Relaxed structures from a DFT study of Mn on Ru's site at the top of the slip by 1/3[-12-10] on (10-10) in Ru (P63/mmc)

They can include metastable forms and reference structures, such as a clean host or a free molecule. Learned potentials proposed many of the starting structures, and made any amorphous part.

A guest at one site (MnRu143, net moment 1.7 μB), relaxed in r2SCAN with the slip held:
144
Lattice="5.4086 -8.5252 0 5.4086 8.5252 0 0.2704 0 21.2724" pbc="T T T"
Ru 5.404 -5.328 0.712
Ru 2.704 -1.059 0.716
Ru 5.409 -1.066 0.713
Ru 8.113 -1.073 0.716
Mn 2.704 3.197 0.716
Ru 5.413 3.197 0.712
Ru 8.113 3.197 0.716
Ru 5.409 7.459 0.713
Ru 4.056 -3.195 1.496
Ru 6.765 -3.19 1.494
Ru 1.356 1.058 1.494
Ru 4.052 1.058 1.494
Ru 6.761 1.064 1.497
Ru 9.464 1.064 1.496
Ru 4.052 5.335 1.494
Ru 6.761 5.33 1.497
Ru 4.056 -5.328 3.05
Ru 6.763 -5.328 3.052
Ru 1.353 -1.068 3.051
Ru 4.055 -1.068 3.051
Ru 6.762 -1.063 3.051
Ru 9.464 -1.063 3.051
Ru 4.054 3.197 3.051
Ru 6.761 3.197 3.05
Ru 5.408 -7.46 3.833
Ru 2.704 -3.193 3.832
Ru 5.408 -3.197 3.833
Ru 8.113 -3.202 3.829
Ru 2.704 1.07 3.829
Ru 5.409 1.065 3.833
Ru 8.113 1.062 3.832
Ru 5.409 5.328 3.833
Ru 5.412 -5.328 5.398
Ru 2.704 -1.063 5.405
Ru 5.409 -1.066 5.406
Ru 8.113 -1.068 5.405
Ru 2.704 3.197 5.406
Ru 5.405 3.197 5.399
Ru 8.113 3.197 5.403
Ru 5.409 7.459 5.406
Ru 4.057 -3.197 6.201
Ru 6.76 -3.197 6.201
Ru 1.352 1.066 6.201
Ru 4.057 1.066 6.201
Ru 6.76 1.065 6.201
Ru 9.466 1.065 6.201
Ru 4.057 5.328 6.201
Ru 6.76 5.329 6.201
Ru 4.057 -5.328 7.672
Ru 6.761 -5.328 7.675
Ru 1.352 -1.065 7.675
Ru 4.056 -1.065 7.675
Ru 6.761 -1.066 7.675
Ru 9.465 -1.066 7.675
Ru 4.056 3.197 7.675
Ru 6.761 3.197 7.672
Ru 5.408 -7.459 8.563
Ru 2.705 -3.198 8.563
Ru 5.408 -3.198 8.563
Ru 8.113 -3.197 8.565
Ru 2.704 1.065 8.565
Ru 5.409 1.067 8.564
Ru 8.113 1.067 8.563
Ru 5.409 5.327 8.564
Ru 4.327 -5.328 10.231
Ru 7.03 -5.328 10.231
Ru 1.622 -1.065 10.232
Ru 4.327 -1.066 10.232
Ru 7.031 -1.066 10.232
Ru 9.736 -1.066 10.232
Ru 4.328 3.197 10.231
Ru 7.03 3.197 10.231
Ru 5.679 -7.459 11.121
Ru 2.975 -3.197 11.12
Ru 5.679 -3.197 11.121
Ru 8.384 -3.197 11.121
Ru 2.975 1.066 11.121
Ru 5.679 1.066 11.121
Ru 8.383 1.066 11.12
Ru 5.679 5.328 11.121
Ru 5.68 -5.328 12.595
Ru 2.975 -1.066 12.594
Ru 5.679 -1.066 12.595
Ru 8.383 -1.066 12.594
Ru 2.975 3.197 12.594
Ru 5.678 3.197 12.596
Ru 8.383 3.197 12.594
Ru 5.679 7.46 12.595
Ru 4.327 -3.197 13.39
Ru 7.032 -3.197 13.39
Ru 1.623 1.065 13.39
Ru 4.327 1.065 13.39
Ru 7.031 1.066 13.39
Ru 9.735 1.066 13.39
Ru 4.327 5.329 13.39
Ru 7.031 5.328 13.39
Ru 4.327 -5.328 14.965
Ru 7.032 -5.328 14.963
Ru 1.622 -1.066 14.963
Ru 4.327 -1.066 14.963
Ru 7.031 -1.065 14.963
Ru 9.736 -1.065 14.963
Ru 4.326 3.197 14.963
Ru 7.031 3.197 14.964
Ru 5.679 -7.459 15.747
Ru 2.975 -3.198 15.746
Ru 5.679 -3.198 15.747
Ru 8.383 -3.197 15.745
Ru 2.975 1.065 15.745
Ru 5.679 1.067 15.747
Ru 8.383 1.066 15.746
Ru 5.679 5.327 15.747
Ru 5.683 -5.328 17.307
Ru 2.975 -1.066 17.299
Ru 5.679 -1.066 17.3
Ru 8.383 -1.066 17.299
Ru 2.975 3.197 17.3
Ru 5.675 3.197 17.308
Ru 8.383 3.197 17.297
Ru 5.679 7.46 17.3
Ru 4.328 -3.198 18.081
Ru 7.032 -3.196 18.081
Ru 1.623 1.065 18.081
Ru 4.326 1.065 18.081
Ru 7.03 1.066 18.081
Ru 9.736 1.066 18.081
Ru 4.326 5.329 18.081
Ru 7.03 5.328 18.081
Ru 4.327 -5.328 19.648
Ru 7.026 -5.328 19.648
Ru 1.62 -1.07 19.647
Ru 4.329 -1.07 19.647
Ru 7.029 -1.061 19.647
Ru 9.737 -1.061 19.647
Ru 4.332 3.197 19.648
Ru 7.031 3.197 19.648
Ru 5.68 -7.46 20.424
Ru 2.975 -3.195 20.422
Ru 5.68 -3.197 20.424
Ru 8.383 -3.188 20.428
Ru 2.975 1.057 20.428
Ru 5.678 1.065 20.424
Ru 8.383 1.064 20.422
Ru 5.678 5.328 20.424

A guest at one site (MnRu143, net moment 2.1 μB), relaxed in r2SCAN with the slip held:
144
Lattice="5.4086 -8.5252 0 5.4086 8.5252 0 0.2704 0 21.2724" pbc="T T T"
Ru 5.408 -5.328 0.716
Ru 2.704 -1.066 0.714
Ru 5.409 -1.065 0.716
Ru 8.113 -1.065 0.716
Ru 2.704 3.197 0.714
Ru 5.409 3.197 0.716
Ru 8.113 3.196 0.716
Ru 5.408 7.46 0.716
Ru 4.056 -3.197 1.495
Ru 6.76 -3.197 1.496
Ru 1.35 1.066 1.494
Ru 4.058 1.066 1.495
Ru 6.761 1.066 1.497
Ru 9.466 1.066 1.499
Ru 4.056 5.328 1.495
Ru 6.76 5.328 1.496
Ru 6.76 -5.328 3.049
Ru 1.352 -1.066 3.049
Ru 4.056 -1.067 3.05
Ru 4.056 3.198 3.05
Ru 4.058 -5.328 3.05
Ru 6.76 -1.065 3.05
Ru 9.466 -1.066 3.05
Ru 6.76 3.196 3.05
Ru 5.413 -7.46 3.842
Ru 2.704 -3.195 3.833
Ru 5.408 -3.197 3.834
Ru 8.113 -3.199 3.833
Ru 2.703 1.066 3.832
Ru 5.406 1.066 3.842
Ru 8.113 1.066 3.834
Ru 5.408 5.328 3.834
Ru 5.409 -5.329 5.406
Ru 2.703 -1.058 5.406
Ru 5.409 -1.066 5.406
Ru 8.113 -1.071 5.406
Ru 2.703 3.189 5.406
Ru 5.409 3.197 5.406
Ru 8.113 3.202 5.406
Ru 5.409 7.461 5.406
Ru 4.056 -3.2 6.197
Ru 6.759 -3.193 6.195
Ru 1.357 1.066 6.204
Ru 4.058 1.066 6.174
Ru 6.758 1.066 6.207
Ru 9.465 1.066 6.203
Ru 4.056 5.331 6.197
Ru 6.759 5.324 6.195
Ru 4.058 -5.323 7.676
Ru 6.769 -5.303 7.673
Ru 1.36 -1.091 7.673
Ru 4.043 -1.073 7.674
Ru 6.764 -1.069 7.674
Ru 9.467 -1.071 7.676
Ru 4.043 3.204 7.674
Ru 6.764 3.201 7.674
Ru 5.391 -7.46 8.57
Ru 2.702 -3.199 8.568
Ru 5.408 -3.186 8.575
Ru 8.111 -3.195 8.568
Mn 2.711 1.066 8.587
Ru 5.419 1.066 8.575
Ru 8.117 1.066 8.561
Ru 5.408 5.317 8.575
Ru 4.327 -5.341 10.232
Ru 7.023 -5.311 10.218
Ru 1.615 -1.083 10.218
Ru 4.337 -1.074 10.231
Ru 7.029 -1.064 10.233
Ru 9.735 -1.053 10.232
Ru 4.337 3.205 10.231
Ru 7.029 3.195 10.233
Ru 5.688 -7.46 11.119
Ru 2.976 -3.2 11.123
Ru 5.676 -3.201 11.124
Ru 8.384 -3.193 11.123
Ru 2.975 1.066 11.108
Ru 5.679 1.066 11.123
Ru 8.378 1.066 11.124
Ru 5.676 5.332 11.124
Ru 5.678 -5.33 12.599
Ru 2.975 -1.07 12.586
Ru 5.681 -1.066 12.598
Ru 8.382 -1.065 12.594
Ru 2.975 3.202 12.586
Ru 5.681 3.198 12.598
Ru 8.382 3.196 12.594
Ru 5.678 7.461 12.599
Ru 4.325 -3.197 13.392
Ru 7.033 -3.198 13.391
Ru 1.623 1.066 13.386
Ru 4.326 1.066 13.387
Ru 7.031 1.066 13.392
Ru 9.735 1.066 13.388
Ru 4.325 5.328 13.392
Ru 7.033 5.33 13.391
Ru 4.327 -5.329 14.962
Ru 7.032 -5.328 14.962
Ru 1.624 -1.065 14.962
Ru 4.325 -1.066 14.962
Ru 7.031 -1.065 14.964
Ru 9.735 -1.065 14.962
Ru 4.325 3.197 14.962
Ru 7.031 3.197 14.964
Ru 5.681 -7.46 15.743
Ru 2.975 -3.197 15.746
Ru 5.679 -3.197 15.745
Ru 8.383 -3.197 15.746
Ru 2.974 1.066 15.745
Ru 5.677 1.066 15.743
Ru 8.383 1.066 15.746
Ru 5.679 5.328 15.745
Ru 5.678 -5.328 17.299
Ru 2.975 -1.066 17.299
Ru 5.679 -1.066 17.299
Ru 8.383 -1.066 17.3
Ru 2.975 3.197 17.299
Ru 5.679 3.197 17.299
Ru 8.383 3.197 17.3
Ru 5.678 7.459 17.299
Ru 4.327 -3.197 18.081
Ru 7.031 -3.197 18.081
Ru 1.622 1.066 18.08
Ru 4.327 1.066 18.081
Ru 7.031 1.066 18.081
Ru 9.735 1.066 18.082
Ru 4.327 5.329 18.081
Ru 7.031 5.328 18.081
Ru 4.328 -5.329 19.646
Ru 7.031 -5.328 19.646
Ru 1.623 -1.066 19.646
Ru 4.326 -1.066 19.646
Ru 7.031 -1.065 19.646
Ru 9.736 -1.065 19.646
Ru 4.326 3.197 19.646
Ru 7.031 3.197 19.646
Ru 5.68 -7.46 20.422
Ru 2.975 -3.197 20.421
Ru 5.679 -3.197 20.421
Ru 8.383 -3.197 20.421
Ru 2.975 1.066 20.421
Ru 5.677 1.066 20.422
Ru 8.383 1.066 20.42
Ru 5.679 5.328 20.421

A guest at one site (MnRu143, net moment 2.3 μB), relaxed in r2SCAN with the slip held:
144
Lattice="5.4086 -8.5252 0 5.4086 8.5252 0 0.2704 0 21.2724" pbc="T T T"
Ru 5.408 -5.328 0.713
Ru 2.704 -1.066 0.715
Ru 5.408 -1.065 0.715
Ru 8.113 -1.065 0.715
Ru 2.705 3.197 0.714
Ru 5.409 3.197 0.716
Ru 8.112 3.197 0.717
Ru 5.408 7.459 0.715
Ru 4.056 -3.198 1.498
Ru 6.761 -3.197 1.496
Ru 1.352 1.066 1.496
Ru 4.057 1.066 1.497
Ru 6.76 1.066 1.498
Ru 9.464 1.067 1.498
Ru 4.057 5.327 1.497
Ru 6.76 5.328 1.498
Ru 6.76 3.197 3.05
Ru 4.064 -5.328 3.058
Ru 6.761 -5.328 3.055
Ru 1.353 -1.066 3.051
Ru 4.057 -1.066 3.052
Ru 6.761 -1.065 3.051
Ru 9.465 -1.066 3.052
Ru 4.048 3.197 3.06
Ru 5.41 -7.462 3.833
Ru 2.705 -3.198 3.833
Ru 5.41 -3.195 3.833
Ru 8.111 -3.193 3.834
Ru 2.703 1.062 3.834
Ru 5.408 1.066 3.833
Ru 8.114 1.067 3.833
Ru 5.408 5.327 3.833
Ru 5.397 -5.328 5.396
Ru 2.707 -1.071 5.406
Ru 5.406 -1.062 5.404
Ru 8.115 -1.06 5.406
Ru 2.718 3.197 5.388
Ru 5.407 3.197 5.412
Ru 8.111 3.197 5.408
Ru 5.406 7.456 5.404
Ru 4.06 -3.201 6.202
Ru 6.762 -3.192 6.207
Ru 1.353 1.061 6.207
Ru 4.053 1.068 6.201
Ru 6.76 1.064 6.202
Ru 9.469 1.069 6.202
Ru 4.053 5.326 6.201
Ru 6.76 5.33 6.202
Ru 4.062 -5.328 7.678
Mn 6.751 -5.328 7.695
Ru 1.353 -1.06 7.675
Ru 4.065 -1.066 7.671
Ru 6.762 -1.071 7.675
Ru 9.473 -1.065 7.671
Ru 4.039 3.197 7.68
Ru 6.762 3.197 7.673
Ru 5.4 -7.483 8.574
Ru 2.703 -3.189 8.561
Ru 5.4 -3.174 8.574
Ru 8.125 -3.156 8.565
Ru 2.717 1.025 8.565
Ru 5.405 1.069 8.565
Ru 8.112 1.058 8.561
Ru 5.405 5.325 8.565
Ru 4.334 -5.328 10.224
Ru 7.034 -5.328 10.234
Ru 1.619 -1.071 10.231
Ru 4.325 -1.069 10.23
Ru 7.027 -1.06 10.231
Ru 9.733 -1.062 10.23
Ru 4.329 3.197 10.233
Ru 7.032 3.197 10.228
Ru 5.679 -7.455 11.121
Ru 2.976 -3.2 11.12
Ru 5.679 -3.202 11.121
Ru 8.383 -3.2 11.117
Ru 2.975 1.069 11.117
Ru 5.678 1.068 11.122
Ru 8.384 1.068 11.12
Ru 5.678 5.326 11.122
Ru 5.678 -5.328 12.596
Ru 2.974 -1.066 12.591
Ru 5.679 -1.066 12.593
Ru 8.383 -1.066 12.591
Ru 2.975 3.197 12.585
Ru 5.681 3.197 12.597
Ru 8.383 3.197 12.594
Ru 5.679 7.46 12.593
Ru 4.326 -3.196 13.389
Ru 7.032 -3.196 13.39
Ru 1.623 1.065 13.39
Ru 4.326 1.065 13.388
Ru 7.032 1.065 13.39
Ru 9.735 1.065 13.389
Ru 4.326 5.329 13.388
Ru 7.032 5.329 13.39
Ru 4.328 -5.328 14.962
Ru 7.031 -5.328 14.963
Ru 1.623 -1.066 14.962
Ru 4.327 -1.065 14.961
Ru 7.031 -1.065 14.962
Ru 9.735 -1.066 14.961
Ru 4.325 3.197 14.961
Ru 7.032 3.197 14.962
Ru 5.679 -7.46 15.745
Ru 2.975 -3.197 15.746
Ru 5.679 -3.196 15.745
Ru 8.383 -3.197 15.745
Ru 2.974 1.066 15.745
Ru 5.678 1.066 15.745
Ru 8.384 1.066 15.746
Ru 5.678 5.328 15.745
Ru 5.679 -5.328 17.298
Ru 2.974 -1.066 17.299
Ru 5.679 -1.065 17.299
Ru 8.383 -1.065 17.299
Ru 2.975 3.197 17.298
Ru 5.679 3.197 17.3
Ru 8.383 3.197 17.3
Ru 5.679 7.459 17.299
Ru 4.326 -3.197 18.081
Ru 7.031 -3.196 18.08
Ru 1.623 1.065 18.08
Ru 4.327 1.066 18.081
Ru 7.031 1.066 18.079
Ru 9.735 1.066 18.081
Ru 4.327 5.328 18.081
Ru 7.031 5.328 18.079
Ru 4.329 -5.328 19.648
Ru 7.031 -5.328 19.647
Ru 1.623 -1.066 19.645
Ru 4.327 -1.066 19.647
Ru 7.031 -1.065 19.645
Ru 9.736 -1.066 19.647
Ru 4.325 3.197 19.648
Ru 7.031 3.197 19.645
Ru 5.68 -7.46 20.421
Ru 2.976 -3.198 20.423
Ru 5.68 -3.196 20.421
Ru 8.383 -3.196 20.421
Ru 2.974 1.065 20.421
Ru 5.678 1.066 20.423
Ru 8.384 1.066 20.423
Ru 5.678 5.328 20.423

A guest at one site (MnRu143, net moment 1.7 μB), relaxed in r2SCAN with the slip held:
144
Lattice="5.4086 -8.5252 0 5.4086 8.5252 0 0.2704 0 21.2724" pbc="T T T"
Ru 5.409 -5.328 0.716
Ru 2.704 -1.066 0.716
Ru 5.407 -1.065 0.716
Ru 8.114 -1.065 0.716
Ru 2.704 3.197 0.716
Ru 5.407 3.197 0.716
Ru 8.114 3.197 0.716
Ru 5.409 7.459 0.716
Ru 4.056 -3.197 1.496
Ru 6.761 -3.199 1.498
Ru 1.352 1.066 1.497
Ru 4.054 1.066 1.505
Ru 6.761 1.066 1.499
Ru 9.468 1.066 1.504
Ru 4.056 5.328 1.496
Ru 6.761 5.33 1.498
Ru 4.056 -5.328 3.049
Ru 4.057 -1.066 3.049
Ru 9.465 -1.066 3.049
Ru 4.057 3.197 3.049
Ru 6.76 -5.333 3.053
Ru 1.352 -1.061 3.053
Ru 6.76 -1.068 3.051
Ru 6.76 3.2 3.051
Ru 5.407 -7.46 3.83
Ru 2.705 -3.199 3.831
Ru 5.408 -3.194 3.831
Ru 8.113 -3.195 3.831
Ru 2.705 1.066 3.831
Ru 5.406 1.066 3.836
Ru 8.115 1.066 3.835
Ru 5.408 5.326 3.831
Ru 5.409 -5.319 5.407
Ru 2.704 -1.076 5.408
Ru 5.408 -1.069 5.407
Ru 8.113 -1.069 5.406
Ru 2.704 3.207 5.408
Ru 5.408 3.2 5.407
Ru 8.113 3.2 5.406
Ru 5.409 7.45 5.407
Ru 4.056 -3.197 6.203
Ru 6.76 -3.204 6.2
Mn 1.353 1.066 6.197
Ru 4.063 1.066 6.205
Ru 6.761 1.066 6.202
Ru 9.459 1.066 6.205
Ru 4.056 5.329 6.203
Ru 6.76 5.335 6.2
Ru 4.059 -5.329 7.672
Ru 6.761 -5.326 7.671
Ru 1.352 -1.068 7.671
Ru 4.052 -1.065 7.673
Ru 6.762 -1.068 7.675
Ru 9.468 -1.065 7.672
Ru 4.052 3.197 7.673
Ru 6.762 3.199 7.675
Ru 5.429 -7.46 8.56
Ru 2.703 -3.204 8.565
Ru 5.407 -3.185 8.563
Ru 8.111 -3.19 8.565
Ru 2.687 1.066 8.562
Ru 5.413 1.066 8.567
Ru 8.112 1.066 8.567
Ru 5.407 5.316 8.563
Ru 4.323 -5.317 10.229
Ru 7.033 -5.346 10.232
Ru 4.33 -1.073 10.233
Ru 7.031 -1.062 10.231
Ru 9.731 -1.077 10.229
Ru 1.624 -1.048 10.232
Ru 4.33 3.204 10.233
Ru 7.031 3.194 10.231
Ru 5.669 -7.46 11.123
Ru 2.971 -3.197 11.121
Ru 5.683 -3.198 11.12
Ru 8.38 -3.197 11.121
Ru 2.985 1.066 11.114
Ru 5.676 1.066 11.122
Ru 8.386 1.066 11.121
Ru 5.683 5.33 11.12
Ru 5.677 -5.328 12.592
Ru 2.977 -1.066 12.591
Ru 5.678 -1.066 12.595
Ru 8.384 -1.066 12.596
Ru 2.977 3.197 12.591
Ru 5.678 3.197 12.595
Ru 8.384 3.197 12.596
Ru 5.677 7.459 12.592
Ru 4.327 -3.197 13.39
Ru 7.031 -3.197 13.39
Ru 1.622 1.066 13.382
Ru 4.328 1.066 13.394
Ru 7.031 1.066 13.39
Ru 9.734 1.066 13.394
Ru 4.327 5.329 13.39
Ru 7.031 5.329 13.39
Ru 4.327 -5.328 14.964
Ru 7.031 -5.329 14.962
Ru 1.623 -1.065 14.962
Ru 4.327 -1.066 14.963
Ru 7.031 -1.066 14.964
Ru 9.735 -1.066 14.964
Ru 4.327 3.197 14.963
Ru 7.031 3.198 14.964
Ru 5.679 -7.46 15.745
Ru 2.975 -3.197 15.745
Ru 5.679 -3.197 15.746
Ru 8.383 -3.197 15.745
Ru 2.975 1.066 15.745
Ru 5.679 1.066 15.745
Ru 8.383 1.066 15.746
Ru 5.679 5.328 15.746
Ru 5.679 -5.328 17.299
Ru 2.975 -1.066 17.299
Ru 5.679 -1.066 17.3
Ru 8.384 -1.066 17.299
Ru 2.975 3.197 17.299
Ru 5.679 3.197 17.3
Ru 8.384 3.197 17.299
Ru 5.679 7.46 17.299
Ru 4.327 -3.197 18.082
Ru 7.031 -3.197 18.08
Ru 1.622 1.066 18.081
Ru 4.326 1.066 18.082
Ru 7.031 1.066 18.082
Ru 9.736 1.066 18.081
Ru 4.327 5.328 18.082
Ru 7.031 5.329 18.08
Ru 4.327 -5.329 19.647
Ru 7.031 -5.328 19.646
Ru 1.623 -1.066 19.646
Ru 4.327 -1.065 19.647
Ru 7.031 -1.066 19.647
Ru 9.735 -1.065 19.647
Ru 4.327 3.197 19.647
Ru 7.031 3.197 19.647
Ru 5.679 -7.46 20.421
Ru 2.975 -3.197 20.421
Ru 5.679 -3.197 20.421
Ru 8.383 -3.197 20.421
Ru 2.975 1.066 20.421
Ru 5.679 1.066 20.422
Ru 8.383 1.066 20.423
Ru 5.679 5.328 20.421

A guest at one site (MnRu143, net moment 1.7 μB), relaxed in r2SCAN with the slip held:
144
Lattice="5.4086 -8.5252 0 5.4086 8.5252 0 0.2704 0 21.2724" pbc="T T T"
Ru 5.409 -5.328 0.719
Ru 2.704 -1.068 0.716
Ru 5.409 -1.064 0.716
Ru 8.113 -1.063 0.716
Ru 2.704 3.197 0.719
Ru 5.409 3.197 0.714
Ru 8.113 3.197 0.714
Ru 5.409 7.458 0.716
Ru 4.056 -3.197 1.497
Ru 6.761 -3.202 1.492
Ru 1.352 1.07 1.492
Ru 4.057 1.065 1.497
Ru 6.761 1.061 1.497
Ru 9.465 1.065 1.497
Ru 4.057 5.329 1.497
Ru 6.761 5.332 1.497
Ru 4.06 -5.328 3.043
Ru 1.352 -1.062 3.049
Ru 6.761 -1.069 3.049
Ru 4.053 3.197 3.043
Ru 6.761 3.197 3.05
Ru 6.761 -5.328 3.05
Ru 4.056 -1.066 3.051
Ru 9.465 -1.066 3.051
Ru 5.408 -7.46 3.833
Ru 2.705 -3.197 3.832
Ru 5.408 -3.197 3.833
Ru 8.113 -3.197 3.833
Ru 2.705 1.066 3.833
Ru 5.408 1.066 3.832
Ru 8.113 1.066 3.832
Ru 5.408 5.328 3.832
Ru 5.408 -5.328 5.407
Ru 2.704 -1.066 5.406
Ru 5.408 -1.066 5.406
Ru 8.113 -1.066 5.406
Ru 2.705 3.197 5.407
Ru 5.409 3.197 5.404
Ru 8.112 3.197 5.405
Ru 5.408 7.459 5.406
Ru 4.057 -3.197 6.201
Ru 6.761 -3.197 6.201
Ru 1.352 1.066 6.201
Ru 4.056 1.066 6.201
Ru 6.761 1.066 6.2
Ru 9.465 1.065 6.201
Ru 4.056 5.328 6.201
Ru 6.761 5.328 6.2
Ru 4.056 -5.328 7.675
Ru 6.761 -5.328 7.675
Ru 1.352 -1.065 7.675
Ru 4.056 -1.065 7.675
Ru 6.761 -1.066 7.675
Ru 9.465 -1.066 7.675
Ru 4.057 3.197 7.674
Ru 6.76 3.197 7.675
Ru 5.409 -7.459 8.564
Ru 2.705 -3.197 8.564
Ru 5.409 -3.197 8.564
Ru 8.112 -3.197 8.565
Ru 2.704 1.066 8.565
Ru 5.408 1.066 8.565
Ru 8.113 1.066 8.564
Ru 5.408 5.328 8.565
Ru 4.327 -5.328 10.232
Ru 7.031 -5.328 10.232
Ru 1.622 -1.066 10.231
Ru 4.327 -1.066 10.232
Ru 7.031 -1.065 10.231
Ru 9.735 -1.065 10.232
Ru 4.327 3.197 10.232
Ru 7.031 3.197 10.231
Ru 5.679 -7.46 11.121
Ru 2.975 -3.197 11.121
Ru 5.679 -3.197 11.121
Ru 8.383 -3.197 11.121
Ru 2.975 1.065 11.121
Ru 5.679 1.066 11.121
Ru 8.383 1.066 11.121
Ru 5.679 5.328 11.121
Ru 5.68 -5.328 12.594
Ru 2.975 -1.066 12.594
Ru 5.679 -1.065 12.595
Ru 8.383 -1.065 12.594
Ru 2.974 3.197 12.594
Ru 5.68 3.197 12.596
Ru 8.382 3.197 12.596
Ru 5.679 7.459 12.595
Ru 4.327 -3.198 13.391
Ru 7.031 -3.196 13.39
Ru 1.623 1.065 13.39
Ru 4.327 1.067 13.391
Ru 7.031 1.066 13.391
Ru 9.735 1.067 13.391
Ru 4.327 5.327 13.391
Ru 7.031 5.328 13.391
Ru 4.332 -5.328 14.97
Ru 7.031 -5.328 14.965
Ru 1.623 -1.066 14.963
Ru 4.327 -1.066 14.963
Ru 7.031 -1.066 14.963
Ru 9.735 -1.066 14.963
Ru 4.322 3.197 14.97
Ru 7.031 3.197 14.961
Ru 5.68 -7.461 15.746
Ru 2.975 -3.197 15.745
Ru 5.68 -3.196 15.746
Ru 8.382 -3.196 15.746
Ru 2.974 1.064 15.746
Ru 5.679 1.066 15.745
Ru 8.384 1.066 15.745
Ru 5.679 5.328 15.745
Ru 5.674 -5.328 17.3
Ru 2.977 -1.07 17.299
Ru 5.677 -1.061 17.299
Ru 8.386 -1.061 17.299
Ru 2.98 3.197 17.3
Ru 5.678 3.197 17.3
Ru 8.384 3.197 17.3
Ru 5.677 7.455 17.299
Ru 4.328 -3.197 18.083
Ru 7.031 -3.188 18.086
Ru 1.623 1.056 18.086
Ru 4.326 1.065 18.083
Ru 7.031 1.064 18.081
Ru 9.737 1.065 18.083
Ru 4.326 5.328 18.083
Ru 7.031 5.33 18.081
Ru 4.322 -5.328 19.643
Mn 7.031 -5.328 19.644
Ru 1.623 -1.058 19.647
Ru 4.327 -1.066 19.644
Ru 7.031 -1.073 19.647
Ru 9.735 -1.066 19.644
Ru 4.331 3.197 19.643
Ru 7.031 3.197 19.648
Ru 5.683 -7.466 20.419
Ru 2.974 -3.195 20.421
Ru 5.683 -3.191 20.419
Ru 8.379 -3.191 20.419
Ru 2.97 1.059 20.419
Ru 5.68 1.064 20.421
Ru 8.382 1.064 20.421
Ru 5.68 5.33 20.421
